Relaxed structures from a DFT study of an O vacancy near the interface of La-doped HfO2/SiO2 on Si(001)

They can include metastable forms and reference structures, such as a clean host or a free molecule. Learned potentials proposed many of the starting structures, and made any amorphous part.

A reaction's end (H5Hf29La4O127Si122, charge +1), relaxed in HSE06:
287
Lattice="10.8885 0 0 0 10.8885 0 -0.2157 0.2866 38.3443" pbc="T T T"
Si 7.331 1.499 0.175
Si 6.431 6.586 0.331
Si 3.547 9.463 0.289
Si 9.239 3.955 0.477
Si 4.3 4.342 0.513
Si 1.637 7.008 0.469
Si 9.932 10.025 0.509
Si 0.68 0.935 0.631
Si 5.522 2.614 1.503
Si 5.316 8.309 1.513
Si 8.008 5.492 1.715
Si 10.871 8.197 1.658
Si 2.5 0.015 1.784
Si 8.242 0.078 1.804
Si 10.751 2.763 1.822
Si 2.774 5.509 1.852
Si 4.041 1.391 2.938
Si 6.727 4.033 3.041
Si 9.448 6.854 2.991
Si 6.73 9.57 2.954
Si 1.322 4.119 3.074
Si 4.089 6.961 3.098
Si 9.447 1.461 3.248
Si 1.259 9.507 3.169
Si 5.371 10.918 4.341
Si 2.705 2.74 4.375
Si 5.404 5.478 4.38
Si 10.814 5.493 4.379
Si 8.088 8.208 4.351
Si 8.053 2.789 4.521
Si 2.672 8.201 4.487
Si 10.822 10.919 4.492
Si 4.024 4.129 5.74
Si 6.779 6.82 5.747
Si 1.348 1.387 5.783
Si 6.694 1.371 5.784
Si 9.479 4.147 5.787
Si 1.289 6.818 5.781
Si 9.433 9.544 5.768
Si 4.048 9.581 5.775
Si 5.359 2.764 7.121
Si 10.843 2.758 7.112
Si 2.658 5.453 7.117
Si 8.129 5.491 7.145
Si 5.402 8.184 7.101
Si 10.82 8.2 7.116
Si 2.696 10.918 7.149
Si 8.088 10.902 7.118
Si 4.026 1.406 8.501
Si 9.466 1.38 8.458
Si 1.311 4.101 8.483
Si 6.753 4.104 8.474
Si 4.035 6.817 8.463
Si 9.487 6.847 8.492
Si 1.316 9.542 8.482
Si 6.751 9.541 8.477
Si 2.649 2.74 9.849
Si 8.087 2.713 9.832
Si -0.034 5.481 9.824
Si 5.396 5.463 9.834
Si 2.674 8.156 9.838
Si 8.111 8.188 9.831
Si -0.032 10.936 9.817
Si 5.416 10.933 9.819
Si 9.486 4.087 11.117
Si 4.062 9.557 11.129
Si 9.482 9.571 11.135
Si 1.307 1.394 11.232
Si 4.034 4.08 11.181
Si 1.331 6.784 11.232
Si 6.77 6.816 11.196
Si 6.725 1.381 11.258
Si 8.13 5.381 12.492
Si -0.062 8.216 12.482
Si 5.416 8.23 12.505
Si 2.737 10.898 12.509
Si 8.161 10.904 12.541
Si 5.3 2.729 12.626
Si 10.806 2.796 12.551
Si 2.696 5.369 12.591
Si 4.07 6.834 13.82
Si 9.511 6.767 13.78
Si 1.329 9.579 13.807
Si 9.471 1.421 13.91
Si 6.737 4.088 13.909
Si 6.807 9.553 13.901
Si 1.337 3.993 14.027
Si 3.945 1.339 14.062
Si 0.349 0.407 15.039
Si 0.289 5.776 15.117
Si 7.936 7.864 15.092
Si 2.506 8.013 15.083
Si 5.662 0.217 15.249
Si 7.842 2.497 15.248
Si 5.633 5.737 15.161
Si 2.036 2.095 15.369
O 1.39 6.909 15.54
O 6.758 6.859 15.63
O 6.743 1.365 15.719
H 4.991 5.188 16.383
O 8.798 8.318 16.418
H -0.074 10.794 16.363
O 3.157 8.584 16.468
O 8.439 3.178 16.625
O 10.6 5.33 16.58
O 5.129 10.366 16.61
O 2.128 2.248 17.042
Si 3.894 9.677 17.378
O 7.262 5.199 17.923
O 2.852 10.785 17.861
Si 8.217 3.873 18.045
Si 8.975 8.232 17.993
Si 10.633 5.585 18.148
Si 2.008 1.201 18.298
O 0.459 0.718 18.519
O 10.034 7.077 18.533
O 9.455 9.667 18.504
O 9.61 4.438 18.708
O 7.582 7.775 18.704
O 4.483 8.938 18.701
O 1.203 5.531 18.838
Si 6.94 6.323 19.029
O 7.511 2.855 19.061
O 5.375 6.524 19.309
Si 10.4 10.641 19.395
O 2.539 1.743 19.724
Si 4.447 7.772 19.819
O 5.808 1.021 19.928
O 2.967 7.147 20.094
Si 2.082 5.773 20.187
O 0.431 9.543 20.217
Si 6.627 2.347 20.3
O 3.205 4.615 20.323
O 9.505 0.599 20.406
H 8.534 5.349 20.361
O 7.658 5.796 20.436
O 5.615 3.552 20.766
O 3.026 9.813 20.835
O 5.304 8.48 21.05
Hf 4.826 10.666 21.105
O 0.533 3.212 21.365
Si 4.336 4.291 21.436
O 0.991 5.758 21.415
Si 1.546 9.812 21.421
La 10.058 7.579 21.523
Hf 2.083 2.081 21.648
O 7.587 2.195 21.613
O 8.511 9.271 21.669
Si 10.61 4.526 21.863
O 1.194 0.349 22.09
Hf 8.51 0.386 22.087
O 5.044 5.538 22.185
O 3.933 0.985 22.324
O 1.163 8.613 22.407
O 6.41 10.582 22.398
O 3.509 3.429 22.523
Hf 6.826 8.537 22.531
La 7.41 4.514 22.774
O 7.868 6.896 22.967
O 10.354 4.244 23.485
O 9.745 0.596 23.555
O 2.73 6.864 23.628
O 10.234 7.567 23.784
O 1.933 2.032 23.941
O 5.274 8.239 23.905
Hf 4.55 6.432 23.955
O 5.773 2.808 24.073
Hf 4.007 1.886 24.169
Hf 1.231 7.883 24.395
O 7.536 9.18 24.409
O 6.318 5.335 24.594
Hf 0.519 0.861 24.673
O 1.384 9.92 24.938
Hf 8.656 7.544 24.999
O 4.213 10.924 25.016
O 0.859 5.99 25.297
Hf 5.818 9.802 25.382
Hf 10.634 4.339 25.486
O 8.99 5.601 25.617
O 10.322 2.22 25.753
Hf 5.91 3.813 25.867
O 4.174 5.82 25.855
O 4.165 2.733 26.172
O 2.212 7.923 26.277
O 9.761 8.537 26.284
O 7.618 3.051 26.407
O 4.713 8.723 26.617
Hf 2.713 9.887 26.595
O 1.836 0.908 26.653
O 6.664 10.938 26.741
O 1.45 4.022 26.792
Hf 2.28 5.926 26.774
O 7.362 7.477 26.836
O 6.287 5.114 27.447
Hf 5.346 6.92 27.397
Hf 9.076 2.044 27.452
O 9.815 4.152 27.506
Hf 8.274 5.546 27.587
Hf 3.131 2.014 27.812
O 9.609 10.975 27.758
O 4.004 10.939 27.945
Hf 8.924 8.881 28.042
O 3.743 6 28.286
O 1.022 6.171 28.365
O 1.644 9.607 28.397
Hf 6.076 0.413 28.602
O 9.196 6.901 28.709
O 10.661 2.194 28.803
Hf 0.608 4.097 28.794
O 7.538 1.867 28.961
O 4.948 2.17 29.057
O 2.448 3.421 29.129
O 7.359 9.683 29.111
Hf 0.271 0.227 29.19
O 5.708 7.298 29.317
O 2.194 0.963 29.546
O 8.02 4.714 29.457
O 10.282 9.224 29.513
Hf 1.073 7.769 29.697
O 3.131 8.054 29.791
Hf 3.16 10.077 29.985
Hf 6.66 3.381 30.169
O 5.169 10.248 30.169
Hf 4.056 6.229 30.25
O 5.051 4.495 30.513
O -0.101 4.688 30.644
Hf 6.405 8.682 30.688
O 2.102 5.839 30.824
Hf 9.043 5.945 30.863
O 8.038 7.652 30.927
O 10.662 7.203 31.043
La 3.521 2.403 31.142
O -0.156 0.588 31.183
O 1.448 9.303 31.169
O 6.05 2.059 31.643
O 1.128 2.949 31.747
Si 1.281 4.726 31.796
O 5.031 7.479 31.756
O 7.799 4.317 31.859
O 3.259 10.966 31.852
La 9.705 9.006 32.021
Si -0.002 1.843 32.202
O 9.394 2.405 32.312
O 2.894 4.365 32.517
O 7.202 9.63 32.483
O 9.222 6.594 32.962
Si 8.423 3.436 33.081
O 0.596 5.264 33.144
Hf 2.232 9.754 33.072
Si 5.968 2.007 33.27
Si 4.561 7.481 33.33
O 3.037 7.986 33.355
O 4.754 3.076 33.583
O 0.474 1.369 33.695
O 5.723 0.498 33.795
Si 3.912 4.49 33.774
O 4.723 5.908 33.751
O 7.314 2.604 33.904
Si 10.101 5.645 33.902
O 0.249 9.772 33.858
Si 6.428 9.902 33.895
O 9.255 4.279 34.149
O 5.446 8.607 34.097
O 3.017 10.686 34.622
Si -0.001 11.12 34.783
O 3.191 4.455 35.18
O 7.349 9.918 35.231
O 9.377 0.548 35.259
O 10.491 6.2 35.353
Si 2.585 0.415 36.027
O 2.724 2.028 36.029
O 0.961 11.021 36.072
Si 2.476 3.586 36.327
Si 8.214 10.831 36.26
O 0.93 4.068 36.351
Si 0.075 5.413 36.686
O 7.222 0.98 37.048
O 3.434 10.63 37.238
H 6.86 7.387 37.44
O 9.033 9.971 37.365
O 9.673 4.983 37.53
O 0.945 6.481 37.497
H 0.834 1.774 37.664
O 3.174 3.94 37.712
O 8.018 3.105 38.216
O 5.107 5.735 38.204
O 2.414 8.457 38.235
